Relaxed surfaces of Au2Te2SbAs (P1)

Miller indices refer to the conventional cell with roughly a = 6.3 Å, b = 4.5 Å, c = 6.3 Å, alpha = 75.2°, beta = 98.4°, gamma = 69.2°. A slab's termination, or an adsorbate's site, needn't be the most stable one. Unless it was free, the lattice is the bulk crystal's, which may come from another functional.

A (010) slab (4 As, 8 Au, 4 Sb and 8 Te atoms), relaxed in r2SCAN+rVV10 with the first 12 atoms held:
24
Lattice="6.2839 0 0 -1.018 6.213 0 0 0 28.5273" pbc="T T F"
Sb 3.144 2.352 11.187
Te -0.35 5.219 11.28
Au 0.796 1.596 12.188
Au 3.435 4.766 12.324
As 1.143 3.957 13.067
Te 4.617 1.128 13.293
Sb 4.228 3.942 15.234
Te 1.753 0.597 15.327
Au 1.88 3.187 16.235
Au 5.538 0.144 16.371
As 2.228 5.548 17.114
Te 5.702 2.719 17.34
Sb 2.067 0.76 7.115
Te 4.936 3.631 7.152
Au 2.434 3.158 8.213
Au 5.021 6.195 8.153
As 0.126 2.367 8.937
Te 2.52 5.745 9.166
Sb 5.285 5.551 19.409
Te 2.837 2.201 19.454
Au 2.904 4.799 20.338
Au 0.307 1.792 20.415
As 4.344 0.934 21.199
Te 0.44 4.323 21.492
